Relaxed structures: Pb2HgS2Cl2

In Pb2HgS2Cl2, every S atom was replaced by O, Se or Te. Each began in the structure of Pb2HgS2Cl2, and the atoms and the lattice relaxed within its symmetry.

Pb2HgS2Cl2 (C2/m), relaxed in r2SCAN (VASP):
{"group": "C2/m", "cell": {"a": 14.203, "b": 4.22, "c": 8.518, "beta": 125.5}, "sites": [["Cl", "4i", 0.03, 0.5, 0.3251], ["Hg", "2a", 0, 0, 0], ["Pb", "4i", 0.1429, 0, 0.7253], ["S", "4i", 0.191, 0, 0.0906]]}

Pb2HgS2Cl2 (C2/m), relaxed in HSE06 (VASP):
{"group": "C2/m", "cell": {"a": 14.227, "b": 4.27, "c": 9.023, "beta": 126.26}, "sites": [["Cl", "4i", 0.0253, 0.5, 0.3256], ["Hg", "2a", 0, 0, 0], ["Pb", "4i", 0.1405, 0, 0.7373], ["S", "4i", 0.1889, 0, 0.079]]}

Pb2HgO2Cl2 (C2/m), relaxed in HSE06 (VASP):
{"group": "C2/m", "cell": {"a": 11.98, "b": 3.932, "c": 8.114, "beta": 123.05}, "sites": [["Cl", "4i", 0.0516, 0.5, 0.3244], ["Hg", "2a", 0, 0, 0], ["O", "4i", 0.1902, 0, 0.0604], ["Pb", "4i", 0.1796, 0, 0.7653]]}

Pb2HgSe2Cl2 (C2/m), unstable to distortion according to a learned potential, relaxed in PBEsol (VASP):
{"group": "C2/m", "cell": {"a": 14.474, "b": 4.251, "c": 8.395, "beta": 124.29}, "sites": [["Cl", "4i", 0.0224, 0.5, 0.7261], ["Hg", "2a", 0, 0, 0], ["Pb", "4i", 0.1346, 0, 0.5563], ["Se", "4i", 0.1953, 0, 0.2856]]}

Pb2HgSe2Cl2 (C2/m), unstable to distortion according to a learned potential, relaxed in HSE06 (VASP) (doubtful: it relaxed to a cell whose proportions differ from the given one's by over 8%):
{"group": "C2/m", "cell": {"a": 14.916, "b": 4.383, "c": 9.4, "beta": 127.05}, "sites": [["Cl", "4i", 0.0183, 0.5, 0.3237], ["Hg", "2a", 0, 0, 0], ["Pb", "4i", 0.1321, 0, 0.7358], ["Se", "4i", 0.1911, 0, 0.0843]]}

Pb2HgTe2Cl2 (C2/m), unstable to distortion according to a learned potential, relaxed in PBEsol (VASP):
{"group": "C2/m", "cell": {"a": 14.011, "b": 4.425, "c": 7.658, "beta": 116.37}, "sites": [["Cl", "4i", 0.0111, 0.5, 0.7286], ["Hg", "2a", 0, 0, 0], ["Pb", "4i", 0.1346, 0, 0.5258], ["Te", "4i", 0.214, 0, 0.208]]}

Pb2HgTe2Cl2 (C2/m), unstable to distortion according to a learned potential, relaxed in HSE06 (VASP) (doubtful: it relaxed to a cell whose proportions differ from the given one's by over 8%):
{"group": "C2/m", "cell": {"a": 15.138, "b": 4.616, "c": 8.901, "beta": 123.43}, "sites": [["Cl", "4i", 0.0014, 0.5, 0.7106], ["Hg", "2a", 0, 0, 0], ["Pb", "4i", 0.1299, 0, 0.5008], ["Te", "4i", 0.2068, 0, 0.2494]]}

Pb2HgTe2Cl2 (C2/m), unstable to distortion according to a learned potential, relaxed in LDA (SIESTA):
{"group": "C2/m", "cell": {"a": 13.866, "b": 4.352, "c": 7.137, "beta": 113.3}, "sites": [["Cl", "4i", 0.0127, 0.5, 0.7397], ["Hg", "2a", 0, 0, 0], ["Pb", "4i", 0.1366, 0, 0.5495], ["Te", "4i", 0.214, 0, 0.1947]]}

Pb2HgSe2Cl2 (C2/m), held on the lattice of Pb2HgS2Cl2, relaxed in r2SCAN (VASP):
{"group": "C2/m", "cell": {"a": 14.204, "b": 4.22, "c": 8.524, "beta": 125.51}, "sites": [["Cl", "4i", 0.0376, 0.5, 0.3319], ["Hg", "2a", 0, 0, 0], ["Pb", "4i", 0.1346, 0, 0.705], ["Se", "4i", 0.1973, 0, 0.0961]]}

Pb2HgSe2Cl2 (C2/m), held on the lattice of Pb2HgS2Cl2, relaxed in PBEsol (VASP):
{"group": "C2/m", "cell": {"a": 14.122, "b": 4.154, "c": 8.395, "beta": 125.91}, "sites": [["Cl", "4i", 0.0375, 0.5, 0.3328], ["Hg", "2a", 0, 0, 0], ["Pb", "4i", 0.1348, 0, 0.6949], ["Se", "4i", 0.1971, 0, 0.0907]]}

Pb2HgSe2Cl2 (C2/m), held on the lattice of Pb2HgS2Cl2, relaxed in HSE06 (VASP):
{"group": "C2/m", "cell": {"a": 14.231, "b": 4.272, "c": 9.043, "beta": 126.32}, "sites": [["Cl", "4i", 0.0335, 0.5, 0.3353], ["Hg", "2a", 0, 0, 0], ["Pb", "4i", 0.1318, 0, 0.7171], ["Se", "4i", 0.1957, 0, 0.0835]]}
